Relaxed structures: F-43m GaAs(100) on F-43m BeTe(100)

2 cells of GaAs(100) on 2 of BeTe(100), with [001] along [001]; the film is strained by −0.1% and −0.1% in the plane and +0.1% along its normal. The learned potential PET-MAD placed the film on the substrate, for up to three pairs of terminations. DFT then relaxed up to 6 Å on each side of the interface, with the rest of the substrate held and the rest of the film rigid, and the same atoms of each slab alone.

The interface (16 As, 14 Be, 16 Ga and 14 Te atoms), relaxed in r2SCAN+rVV10:
60
Lattice="3.9915 3.9915 0 -3.9915 3.9915 0 0 0 56" pbc="T T F"
Te -1.99 3.984 6.593
Be -3.439 3.992 8.352
Be -0.546 3.994 8.358
Te 0 1.996 9.604
Te 0.002 5.991 9.606
Be 1.996 2.022 11.028
Be 1.996 5.963 11.029
Te -1.996 3.992 12.431
Te 1.996 3.992 12.431
Be 0 0 13.842
Be 0 3.991 13.842
Te 0 1.996 15.254
Te 0 5.987 15.254
Be -1.996 1.996 16.665
Be 1.996 1.996 16.665
Te -1.996 3.992 18.076
Te 1.996 3.992 18.076
Be 0 0 19.487
Be 0 3.991 19.487
Te 0 1.996 20.885
Te -0.001 5.987 20.897
Be -1.984 1.995 22.296
Be 1.984 1.994 22.296
Te -1.997 3.99 23.702
Te 1.995 3.991 23.702
Be -0.001 4.109 25.117
Be -0.001 7.862 25.118
Te -0.002 1.994 26.395
As -0.002 5.985 26.354
Ga -1.839 5.985 27.922
Ga 1.836 5.985 27.922
As -1.998 3.99 29.325
As 1.993 3.99 29.325
Ga -0.002 0.017 30.737
Ga -0.002 3.972 30.737
As -0.003 5.986 32.137
As -0.003 1.995 32.16
Ga 1.993 1.995 33.56
Ga 1.993 5.986 33.56
As -1.998 3.991 34.973
As 1.993 3.991 34.973
Ga -0.003 3.991 36.387
Ga 3.989 3.991 36.387
As -0.003 1.995 37.8
As -0.003 5.986 37.8
Ga 1.993 1.995 39.213
Ga 1.993 5.986 39.213
As -1.998 3.991 40.627
As 1.993 3.991 40.627
Ga -0.003 3.991 42.04
Ga 3.989 3.991 42.04
As -0.003 1.995 43.453
As -0.003 5.986 43.453
Ga -1.978 5.989 44.867
Ga 1.972 5.99 44.871
As -2.005 3.996 46.305
As 1.99 3.991 46.303
Ga -0.008 0.496 47.632
Ga -0.007 3.494 47.626
As -0.04 2 49.415

The strained slab of F-43m GaAs(100) alone (16 As and 16 Ga atoms), relaxed in r2SCAN+rVV10:
32
Lattice="3.9915 3.9915 0 -3.9915 3.9915 0 0 0 38.4" pbc="T T F"
As -0.004 5.93 7.58
Ga -1.484 5.988 9.367
Ga 1.475 5.988 9.369
As -2.006 3.992 10.704
As 1.997 3.992 10.704
Ga -0.004 0.017 12.145
Ga -0.004 3.971 12.134
As -0.005 5.984 13.545
As -0.005 1.997 13.562
Ga 1.99 1.998 14.963
Ga 1.99 5.989 14.963
As -2.001 3.994 16.377
As 1.99 3.994 16.377
Ga -0.005 3.994 17.79
Ga 3.986 3.994 17.79
As -0.005 1.998 19.203
As -0.005 5.989 19.203
Ga 1.99 1.998 20.617
Ga 1.99 5.989 20.617
As -2.001 3.994 22.03
As 1.99 3.994 22.03
Ga -0.005 3.994 23.443
Ga 3.986 3.994 23.443
As -0.005 1.998 24.857
As -0.005 5.989 24.857
Ga -1.98 5.992 26.27
Ga 1.969 5.993 26.275
As -2.007 3.999 27.709
As 1.987 3.994 27.706
Ga -0.011 0.499 29.035
Ga -0.009 3.498 29.029
As -0.042 2.003 30.819

The interface (16 As, 14 Be, 16 Ga and 14 Te atoms), relaxed in r2SCAN+rVV10:
60
Lattice="3.9915 3.9915 0 -3.9915 3.9915 0 0 0 53.76" pbc="T T F"
Te -1.991 3.789 6.978
Te 1.998 4.192 6.981
Be -1.915 5.987 7.224
Be 0.003 0.01 8.443
Be 0.004 3.984 8.446
Te 0.015 1.995 9.902
Te -0.015 5.99 9.892
Be -1.996 1.996 11.299
Be 1.996 1.996 11.299
Te -1.996 3.992 12.71
Te 1.996 3.992 12.71
Be 0 0 14.121
Be 0 3.991 14.121
Te 0 1.996 15.533
Te 0 5.987 15.533
Be -1.996 1.996 16.944
Be 1.996 1.996 16.944
Te -1.996 3.992 18.355
Te 1.996 3.992 18.355
Be -0.001 0.002 19.742
Be -0.001 3.993 19.754
Te -0.002 1.986 21.159
Te 0 5.997 21.16
Be 1.994 1.998 22.558
Be 1.994 5.986 22.56
Te -1.911 3.992 23.953
Te 1.908 3.991 23.956
Be -0.004 3.992 25.516
Ga -0.001 0.001 25.599
As -0.001 2.122 26.775
As -0.002 5.861 26.775
Ga -1.998 1.997 28.195
Ga 1.994 1.996 28.195
As -2.01 3.992 29.608
As 2.002 3.991 29.607
Ga -0.004 3.996 31.008
Ga 3.987 3.995 31.023
As -0.005 1.999 32.43
As -0.005 5.99 32.43
Ga 1.991 1.999 33.844
Ga 1.991 5.99 33.844
As -2.001 3.995 35.257
As 1.991 3.995 35.257
Ga -0.005 3.995 36.67
Ga 3.987 3.995 36.67
As -0.005 1.999 38.084
As -0.005 5.99 38.084
Ga 1.991 1.999 39.497
Ga 1.991 5.99 39.497
As -2.001 3.995 40.91
As 1.991 3.995 40.91
Ga -0.005 3.995 42.324
Ga 3.987 3.995 42.324
As -0.005 2.001 43.727
As -0.004 5.988 43.729
Ga -2 2.001 45.175
Ga 1.99 1.999 45.175
As -2.29 3.998 46.681
As 2.282 3.995 46.683
Ga -0.004 3.996 46.782

The strained slab of F-43m GaAs(100) alone (16 As and 16 Ga atoms), relaxed in r2SCAN+rVV10:
32
Lattice="3.9915 3.9915 0 -3.9915 3.9915 0 0 0 33.6" pbc="T T F"
Ga -0.004 0.003 6.644
As -0.003 2.287 6.781
As -0.003 5.703 6.782
Ga -1.998 1.999 8.3
Ga 1.992 1.999 8.299
As -2.001 3.995 9.735
As 1.994 3.994 9.735
Ga -0.004 0.003 11.147
Ga -0.003 3.995 11.145
As -0.005 1.999 12.559
As -0.005 5.99 12.559
Ga 1.991 1.999 13.972
Ga 1.991 5.99 13.972
As -2.001 3.995 15.385
As 1.991 3.995 15.385
Ga -0.005 3.995 16.799
Ga 3.987 3.995 16.799
As -0.005 1.999 18.212
As -0.005 5.99 18.212
Ga 1.991 1.999 19.625
Ga 1.991 5.99 19.625
As -2.001 3.995 21.039
As 1.991 3.995 21.039
Ga -0.005 3.995 22.452
Ga 3.987 3.995 22.452
As -0.005 2.001 23.856
As -0.004 5.988 23.857
Ga -2 2.001 25.303
Ga 1.99 1.999 25.303
As -2.29 3.998 26.809
As 2.282 3.995 26.811
Ga -0.004 3.996 26.91

The interface (16 As, 14 Be, 16 Ga and 14 Te atoms), relaxed in r2SCAN+rVV10:
60
Lattice="3.9915 3.9915 0 -3.9915 3.9915 0 0 0 56" pbc="T T F"
Te -1.991 3.789 7.325
Te 1.998 4.192 7.328
Be -1.915 5.987 7.571
Be 0.003 0.01 8.79
Be 0.004 3.984 8.793
Te 0.015 1.995 10.249
Te -0.015 5.99 10.239
Be -1.996 1.996 11.646
Be 1.996 1.996 11.646
Te -1.996 3.992 13.057
Te 1.996 3.992 13.057
Be 0 0 14.468
Be 0 3.991 14.468
Te 0 1.996 15.88
Te 0 5.987 15.88
Be -1.996 1.996 17.291
Be 1.996 1.996 17.291
Te -1.996 3.992 18.702
Te 1.996 3.992 18.702
Be 0 0.002 20.106
Be 0 3.993 20.105
Te -0.001 2.002 21.512
Te -0.001 5.985 21.512
Be -1.997 1.999 22.919
Be 1.995 1.999 22.919
Te -1.906 3.995 24.304
Te 1.903 3.994 24.304
Be -0.001 3.992 25.776
As -0.001 0.001 26.014
Ga 0 2.279 27.158
Ga -0.001 5.705 27.157
As -1.997 5.985 28.581
As 1.995 5.985 28.581
Ga -2.007 3.989 30.001
Ga 2.006 3.989 30.002
As -0.001 3.988 31.412
As -0.001 7.979 31.423
Ga 0 1.992 32.827
Ga 0 5.983 32.827
As -1.996 5.983 34.24
As 1.996 5.983 34.24
Ga -1.996 3.988 35.654
Ga 1.995 3.987 35.654
As 0 3.988 37.067
As 0 7.979 37.067
Ga 0 1.992 38.48
Ga 0 5.983 38.48
As -1.996 5.983 39.894
As 1.996 5.983 39.894
Ga -1.996 3.988 41.307
Ga 1.995 3.987 41.307
As 0 3.988 42.72
As 0 7.979 42.72
Ga 0.003 1.97 44.138
Ga 0.002 6.004 44.134
As -1.991 5.977 45.572
As 1.996 5.98 45.569
Ga -1.499 3.982 46.899
Ga 1.499 3.984 46.893
As 0.005 3.951 48.682
